Relaxed structures: P213 RuGe(100) on P21/c Ag2SiS3(001)

2 cells of RuGe(100) on 1 of Ag2SiS3(001), with [01-1] along [100]; the film is strained by −3.5% and −3.8% in the plane and +5.4% along its normal. The learned potential PET-MAD placed the film on the substrate, for up to three pairs of terminations. DFT then relaxed up to 6 Å on each side of the interface, with the rest of the substrate held and the rest of the film rigid, and the same atoms of each slab alone.

The interface (16 Ag, 40 Ge, 40 Ru, 24 S and 8 Si atoms), relaxed in r2SCAN+rVV10:
128
Lattice="6.5875 0 0 0 6.6115 0 0 0 60.48" pbc="T T F"
Ag 1.052 6.537 6.674
S 6.018 1.668 6.75
S 2.569 4.672 6.894
Ag 0.326 3.821 7.681
S 3.085 1.165 8.456
Si 5.247 1.034 8.591
Si 3.2 5.605 8.661
S 5.347 5.491 8.903
Ag 1.731 2.574 10.046
S 5.893 2.005 10.34
S 2.252 4.991 10.434
Ag 4.195 3.529 11.533
Ag 0.806 0.223 11.564
S 2.739 1.676 12.66
S 5.68 5.317 12.712
Ag 3.27 5.88 13.192
S 6.185 2.176 14.152
Si 1.756 2.28 14.412
Si 6.295 4.332 14.449
S 1.866 4.436 14.709
Ag 4.781 0.731 15.669
S 2.371 1.294 16.149
S 5.312 4.935 16.201
Ag 3.855 3.083 17.328
Ag 0.658 6.388 17.297
S 5.789 1.629 18.424
S 2.142 4.6 18.476
Ag 6.32 4.037 18.956
S 2.647 1.13 19.917
Si 4.806 1.026 20.176
Si 2.757 5.585 20.213
S 4.916 5.482 20.473
Ag 1.243 2.574 21.433
S 5.421 2.011 21.913
S 1.774 4.982 21.965
Ag 0.318 0.223 23.092
Ag 3.708 3.529 23.061
S 2.18 1.761 24.198
S 5.27 5.207 24.16
Ag 3.024 6.105 24.732
S 5.787 2.263 26.047
Si 1.375 2.433 26.014
Si 5.841 4.445 26.022
S 1.422 4.643 26.152
S 4.71 5.418 27.506
S 2.374 1.578 27.646
Ag 5.518 1.127 28.372
Ag 2.302 4.331 28.509
Ru 4.831 5.264 29.839
Ru 1.57 1.93 29.852
Ge 5.971 3.045 30.07
Ge 2.652 6.33 30.188
Ge 0.003 0.202 30.76
Ge 3.322 3.499 30.828
Ru 4.302 1.325 31.121
Ru 1.001 4.622 31.121
Ru 0.1 2.094 32.436
Ru 3.395 5.398 32.465
Ge 2.331 1.194 32.577
Ge 5.63 4.491 32.575
Ge 5.032 0.58 33.388
Ge 1.723 3.885 33.394
Ru 4.144 2.825 33.645
Ru 0.847 6.133 33.645
Ru 1.68 2.008 34.947
Ru 4.975 5.312 34.949
Ge 6.039 2.91 35.161
Ge 2.746 6.217 35.16
Ge 0.053 0.217 35.913
Ge 3.346 3.523 35.913
Ru 4.219 1.271 36.182
Ru 0.926 4.577 36.182
Ru 0.125 2.056 37.493
Ru 3.418 5.362 37.493
Ge 2.372 1.15 37.759
Ge 5.665 4.455 37.759
Ge 5.04 0.54 38.463
Ge 1.747 3.845 38.463
Ru 4.167 2.792 38.733
Ru 0.873 6.098 38.733
Ru 1.674 2.01 40.047
Ru 4.968 5.316 40.047
Ge 6.014 2.916 40.308
Ge 2.72 6.221 40.308
Ge 0.053 0.217 41.017
Ge 3.346 3.523 41.017
Ru 4.219 1.271 41.287
Ru 0.926 4.577 41.287
Ru 0.125 2.056 42.597
Ru 3.418 5.362 42.597
Ge 2.372 1.15 42.863
Ge 5.665 4.455 42.863
Ge 5.04 0.54 43.567
Ge 1.747 3.845 43.567
Ru 4.167 2.792 43.837
Ru 0.873 6.098 43.837
Ru 1.674 2.01 45.151
Ru 4.968 5.316 45.151
Ge 6.014 2.916 45.412
Ge 2.72 6.221 45.412
Ge 0.053 0.217 46.121
Ge 3.346 3.523 46.121
Ru 4.219 1.271 46.391
Ru 0.926 4.577 46.391
Ru 0.125 2.056 47.701
Ru 3.418 5.362 47.701
Ge 2.372 1.15 47.967
Ge 5.665 4.455 47.967
Ge 5.04 0.54 48.672
Ge 1.747 3.845 48.672
Ru 4.152 2.793 48.952
Ru 0.859 6.098 48.952
Ru 1.685 1.981 50.248
Ru 4.979 5.287 50.248
Ge 6.039 2.882 50.46
Ge 2.745 6.188 50.46
Ge 0.034 0.185 51.3
Ge 3.327 3.491 51.3
Ru 4.253 1.235 51.436
Ru 0.96 4.54 51.436
Ru 0.125 2.181 52.755
Ru 3.419 5.487 52.755
Ge 2.307 1.143 53.053
Ge 5.601 4.449 53.053
Ru 3.98 2.768 53.741
Ru 0.686 6.074 53.741
Ge 5.087 0.587 53.826
Ge 1.793 3.893 53.826

The strained slab of P213 RuGe(100) alone (40 Ge and 40 Ru atoms), relaxed in r2SCAN+rVV10:
80
Lattice="6.5875 0 0 0 6.6115 0 0 0 38.4" pbc="T T F"
Ge 6.055 2.953 7.334
Ge 2.761 6.259 7.334
Ru 1.648 1.842 7.405
Ru 4.942 5.148 7.405
Ge 6.539 0.232 8.003
Ge 3.245 3.538 8.003
Ru 4.282 1.339 8.414
Ru 0.988 4.644 8.414
Ru 0.043 2.12 9.73
Ru 3.337 5.426 9.73
Ge 2.284 1.191 9.819
Ge 5.578 4.497 9.819
Ge 4.989 0.594 10.674
Ge 1.696 3.9 10.674
Ru 4.106 2.841 10.909
Ru 0.812 6.147 10.909
Ru 1.65 2.022 12.216
Ru 4.944 5.328 12.216
Ge 6.006 2.929 12.423
Ge 2.712 6.235 12.423
Ge 0.022 0.234 13.179
Ge 3.316 3.54 13.179
Ru 4.189 1.288 13.449
Ru 0.895 4.594 13.449
Ru 0.094 2.073 14.76
Ru 3.388 5.378 14.76
Ge 2.341 1.166 15.026
Ge 5.635 4.472 15.026
Ge 5.01 0.556 15.73
Ge 1.716 3.862 15.73
Ru 4.137 2.809 15.999
Ru 0.843 6.114 15.999
Ru 1.644 2.027 17.314
Ru 4.937 5.332 17.314
Ge 5.983 2.933 17.575
Ge 2.69 6.238 17.575
Ge 0.022 0.234 18.283
Ge 3.316 3.54 18.283
Ru 4.189 1.288 18.553
Ru 0.895 4.594 18.553
Ru 0.094 2.073 19.864
Ru 3.388 5.378 19.864
Ge 2.341 1.166 20.13
Ge 5.635 4.472 20.13
Ge 5.01 0.556 20.834
Ge 1.716 3.862 20.834
Ru 4.137 2.809 21.104
Ru 0.843 6.114 21.104
Ru 1.644 2.027 22.418
Ru 4.937 5.332 22.418
Ge 5.983 2.933 22.679
Ge 2.69 6.238 22.679
Ge 0.022 0.234 23.387
Ge 3.316 3.54 23.387
Ru 4.189 1.288 23.657
Ru 0.895 4.594 23.657
Ru 0.094 2.073 24.968
Ru 3.388 5.378 24.968
Ge 2.341 1.166 25.234
Ge 5.635 4.472 25.234
Ge 5.01 0.556 25.938
Ge 1.716 3.862 25.938
Ru 4.122 2.809 26.219
Ru 0.828 6.115 26.219
Ru 1.655 1.998 27.514
Ru 4.949 5.304 27.514
Ge 6.009 2.899 27.727
Ge 2.715 6.205 27.727
Ge 0.003 0.202 28.567
Ge 3.297 3.508 28.567
Ru 4.223 1.251 28.703
Ru 0.929 4.557 28.703
Ru 0.094 2.198 30.021
Ru 3.388 5.503 30.021
Ge 2.277 1.16 30.32
Ge 5.571 4.466 30.32
Ru 3.95 2.785 31.008
Ru 0.656 6.09 31.008
Ge 5.057 0.604 31.093
Ge 1.763 3.91 31.093

The interface (16 Ag, 40 Ge, 40 Ru, 24 S and 8 Si atoms), relaxed in r2SCAN+rVV10:
128
Lattice="6.5875 0 0 0 6.6115 0 0 0 60.48" pbc="T T F"
Ag 4.303 3.221 6.683
S 6.163 1.689 6.843
S 2.569 4.848 6.817
Ag 0.416 3.919 7.685
S 3.099 1.187 8.474
Si 5.276 1.073 8.641
Si 3.235 5.642 8.636
S 5.388 5.536 8.911
Ag 1.721 2.577 10.058
S 5.896 2.011 10.412
S 2.267 4.996 10.392
Ag 4.195 3.529 11.55
Ag 0.806 0.223 11.581
S 2.739 1.676 12.677
S 5.68 5.317 12.729
Ag 3.27 5.88 13.209
S 6.185 2.176 14.169
Si 1.756 2.28 14.429
Si 6.295 4.332 14.466
S 1.866 4.436 14.726
Ag 4.781 0.731 15.686
S 2.371 1.294 16.166
S 5.312 4.935 16.218
Ag 3.855 3.083 17.345
Ag 0.658 6.388 17.314
S 5.789 1.629 18.442
S 2.142 4.6 18.493
Ag 6.32 4.037 18.973
S 2.647 1.13 19.934
Si 4.806 1.026 20.193
Si 2.757 5.585 20.231
S 4.916 5.482 20.49
Ag 1.243 2.574 21.45
S 5.421 2.011 21.93
S 1.774 4.982 21.982
Ag 0.318 0.223 23.11
Ag 3.708 3.529 23.078
S 2.224 1.77 24.227
S 5.268 5.186 24.167
Ag 2.993 6.065 24.728
S 5.882 2.175 26.048
Si 5.84 4.367 26.002
Si 1.454 2.427 26.069
S 1.417 4.632 26.216
S 4.649 5.195 27.517
S 2.526 1.547 27.635
Ag 5.358 1.055 28.321
Ag 1.039 5.812 28.448
Ru 1.786 1.753 29.848
Ru 5.146 5.139 29.81
Ge 6.223 2.896 30.019
Ge 2.988 6.146 30.189
Ge 3.53 3.401 30.647
Ge 0.222 0.065 30.887
Ru 4.537 1.232 31.101
Ru 1.263 4.472 31.098
Ru 0.336 1.976 32.442
Ru 3.654 5.266 32.438
Ge 2.577 1.077 32.547
Ge 5.871 4.339 32.541
Ge 5.256 0.457 33.388
Ge 1.989 3.76 33.366
Ru 4.384 2.699 33.633
Ru 1.095 6.009 33.62
Ru 1.927 1.882 34.926
Ru 5.225 5.184 34.927
Ge 6.288 2.786 35.14
Ge 2.994 6.088 35.139
Ge 0.3 0.091 35.892
Ge 3.593 3.397 35.892
Ru 4.467 1.145 36.162
Ru 1.173 4.451 36.162
Ru 0.372 1.93 37.473
Ru 3.665 5.236 37.473
Ge 2.619 1.024 37.739
Ge 5.912 4.329 37.739
Ge 5.287 0.413 38.443
Ge 1.994 3.719 38.443
Ru 4.414 2.666 38.713
Ru 1.121 5.971 38.713
Ru 1.921 1.884 40.027
Ru 5.215 5.189 40.027
Ge 6.261 2.79 40.288
Ge 2.967 6.095 40.288
Ge 0.3 0.091 40.997
Ge 3.593 3.397 40.997
Ru 4.467 1.145 41.267
Ru 1.173 4.451 41.267
Ru 0.372 1.93 42.577
Ru 3.665 5.236 42.577
Ge 2.619 1.024 42.843
Ge 5.912 4.329 42.843
Ge 5.287 0.413 43.547
Ge 1.994 3.719 43.547
Ru 4.414 2.666 43.817
Ru 1.121 5.971 43.817
Ru 1.921 1.884 45.131
Ru 5.215 5.189 45.131
Ge 6.261 2.79 45.392
Ge 2.967 6.095 45.392
Ge 0.3 0.091 46.101
Ge 3.593 3.397 46.101
Ru 4.467 1.145 46.371
Ru 1.173 4.451 46.371
Ru 0.372 1.93 47.681
Ru 3.665 5.236 47.681
Ge 2.619 1.024 47.947
Ge 5.912 4.329 47.947
Ge 5.287 0.413 48.651
Ge 1.994 3.719 48.651
Ru 4.399 2.667 48.932
Ru 1.106 5.973 48.932
Ru 1.932 1.855 50.228
Ru 5.226 5.161 50.228
Ge 6.286 2.756 50.44
Ge 2.993 6.062 50.44
Ge 0.281 0.059 51.281
Ge 3.574 3.365 51.281
Ru 4.5 1.109 51.416
Ru 1.207 4.414 51.416
Ru 0.372 2.055 52.735
Ru 3.666 5.361 52.735
Ge 2.554 1.017 53.033
Ge 5.848 4.323 53.033
Ru 4.227 2.642 53.721
Ru 0.933 5.948 53.721
Ge 5.334 0.461 53.806
Ge 2.04 3.767 53.806
